Relaxed structures from a DFT study of the aqueous cleavage of the Si-N bond of Si(NH2)3-NHSiF3 (a cluster model of silicon nitride) by acid hydrolysis with H3O⁺; 3 further explicit waters

They can include metastable forms and fragments. Learned potentials proposed many of the starting structures.

The reactants' complex (3 F, 16 H, 4 N, 4 O and 2 Si atoms, charge +1, singlet), relaxed in B3LYP-D4 in a continuum of water:
29
pbc="F F F"
N 1.141 1.253 0.56
Si 1.121 0.492 -1.108
N 0.778 1.629 -2.298
N 2.656 -0.188 -1.221
N -0.179 -0.637 -1.024
Si -0.133 -2.297 -0.903
F 0.875 -2.844 0.203
F -1.573 -2.88 -0.556
F 0.321 -3.056 -2.231
O 1.664 -0.797 2.447
O -2.805 0.671 -1.039
O -1.06 -1.016 2.447
O -1.607 1.446 1.298
H 1.741 2.083 0.62
H 0.179 1.528 0.855
H -0.151 1.742 -2.696
H 1.39 2.415 -2.504
H 3.187 -0.524 -0.421
H 3.065 -0.472 -2.108
H -1.13 -0.231 -1.067
H 2.004 -1.568 1.967
H 1.467 0.567 1.284
H 0.69 -0.958 2.52
H -2.999 1.31 -1.743
H -3.606 0.129 -0.96
H -1.504 -1.087 3.306
H -1.323 -0.133 2.094
H -2.066 2.144 1.79
H -2.143 1.278 0.487

The products' complex (3 F, 16 H, 4 N, 4 O and 2 Si atoms, charge +1, singlet), relaxed in B3LYP-D4 in a continuum of water:
29
pbc="F F F"
N -1.447 0.248 -1.648
Si -1.525 0.112 0.298
N -0.935 1.728 0.449
N -1.622 -0.037 2.264
N 2.004 0.983 0.384
Si 2.415 -0.315 1.356
F 1.488 -0.516 2.639
F 2.457 -1.729 0.631
F 3.898 -0.12 1.912
O 0.509 -2.256 -1.961
O -3.14 -0.266 0.124
O -0.428 -1.126 0.351
O 1.49 0.263 -2.36
H -1.768 -0.615 -2.098
H -2.053 0.994 -2.004
H -1.024 2.243 1.322
H 1.025 1.323 0.406
H -1.93 -0.971 2.553
H -2.26 0.634 2.705
H 2.657 1.769 0.365
H 2.135 0.599 -3
H -0.976 2.374 -0.337
H -0.703 0.1 2.698
H -0.496 0.426 -2.007
H -3.675 -0.436 0.912
H -0.112 -1.559 -0.479
H 1.184 -2.927 -1.775
H 1.822 0.529 -1.471
H 1.009 -1.45 -2.232

An intermediate (3 F, 16 H, 4 N, 4 O and 2 Si atoms, charge +1, singlet), relaxed in B3LYP-D4 in a continuum of water:
29
pbc="F F F"
N -2.459 0.216 -0.574
Si -0.571 0.669 -0.17
N 1.325 1.112 0.108
N -0.121 0.13 -1.993
N -0.963 1.035 1.558
Si -0.908 -0.142 2.725
F -1.334 0.514 4.135
F -1.922 -1.379 2.601
F 0.506 -0.811 3.079
O 2.162 -2.267 0.3
O -0.842 2.249 -0.795
O -0.231 -0.982 0.35
O 2.626 -0.911 -2.056
H -3.058 0.857 -0.047
H -2.721 0.332 -1.558
H 1.855 0.377 0.584
H 1.38 1.941 0.706
H -0.722 -0.621 -2.348
H 0.847 -0.235 -2.076
H -1.204 1.979 1.856
H 2.572 -1.447 -1.227
H 1.846 1.341 -0.743
H -0.209 0.908 -2.653
H -2.749 -0.729 -0.303
H -1.115 2.917 -0.152
H -0.771 -1.692 -0.025
H 2.689 -2 1.068
H 2.802 -1.552 -2.76
H 1.29 -1.809 0.41

An intermediate (3 F, 16 H, 4 N, 4 O and 2 Si atoms, charge +1, singlet), relaxed in B3LYP-D4 in a continuum of water:
29
pbc="F F F"
N -0.671 -1.856 -1.27
Si -0.858 -0.503 -0.244
N -1.06 -0.611 1.484
N -2.808 -0.537 -0.508
N -0.797 1.132 -0.898
Si 0.564 1.985 -1.342
F 0.115 3.321 -2.101
F 1.512 2.508 -0.17
F 1.553 1.257 -2.364
O 2.05 0.422 2.202
O -0.27 1.753 2.765
O 2.793 -1.817 -1.27
O 1.013 -0.382 -0.022
H 0.223 -2.276 -1.504
H -1.435 -2.28 -1.787
H -1.97 -0.898 1.842
H -0.344 -1.135 1.987
H -3.295 0.196 0.021
H -3.22 -1.428 -0.21
H -1.676 1.596 -1.131
H 1.33 1.033 2.505
H -0.395 2.517 2.182
H 2.821 0.987 2.038
H 2.725 -1.739 -2.235
H -0.68 0.986 2.276
H -3.076 -0.409 -1.49
H 2.74 -2.77 -1.093
H 1.671 -0.967 -0.518
H 1.444 -0.084 0.855

An intermediate (3 F, 16 H, 4 N, 4 O and 2 Si atoms, charge +1, singlet), relaxed in B3LYP-D4 in a continuum of water:
29
pbc="F F F"
N 2.424 0.192 0.675
Si 1.113 -0.831 -0.381
N 2.395 -1.554 -1.234
N -0.162 -1.78 -1.577
N 0.455 -1.621 1.051
Si -0.781 -1.139 2.049
F -0.584 0.315 2.673
F -2.215 -1.054 1.351
F -0.957 -2.137 3.278
O -2.189 0.586 -1.525
O 0.337 0.607 -0.659
O -2.778 2.249 0.561
O -0.098 2.867 0.844
H 1.966 0.785 1.372
H 3.071 -0.413 1.19
H 3.377 -1.396 -1.028
H 2.274 -2.228 -1.985
H -1.137 -1.529 -1.386
H -0.007 -1.574 -2.571
H 0.856 -2.538 1.264
H -2.379 1.011 -2.374
H -2.52 1.213 -0.833
H -0.095 -2.797 -1.474
H 2.997 0.818 0.099
H 0.176 2.087 0.305
H -0.559 0.603 -1.091
H -3.304 3.04 0.369
H 0.18 3.639 0.331
H -1.857 2.578 0.707

An intermediate (3 F, 16 H, 4 N, 4 O and 2 Si atoms, charge +1, singlet), relaxed in B3LYP-D4 in a continuum of water:
29
pbc="F F F"
N 1.082 0.473 2.108
Si 0.199 -0.187 0.478
N -0.884 -0.776 -1.069
N 0.946 1.109 -0.528
N 1.448 -1.449 0.182
Si 1.339 -2.977 0.814
F 0.079 -3.866 0.377
F 1.404 -3.136 2.408
F 2.592 -3.853 0.316
O -2.259 2.493 -1.051
O -0.664 -1.276 1.521
O -1.188 1.131 0.86
O -0.322 1.878 -2.817
H 2.083 0.619 1.952
H 0.995 -0.19 2.885
H -0.297 -0.808 -1.907
H -1.27 -1.718 -0.954
H 1.915 0.91 -0.78
H 0.215 1.577 -2.01
H 2.27 -1.239 -0.382
H -1.635 2.331 -1.811
H -1.672 -0.161 -1.295
H 0.958 2.024 -0.074
H 0.7 1.364 2.438
H -1.559 -1.541 1.273
H -1.887 0.831 1.463
H -3.113 2.126 -1.329
H 0.158 2.637 -3.179
H -1.632 1.674 0.114
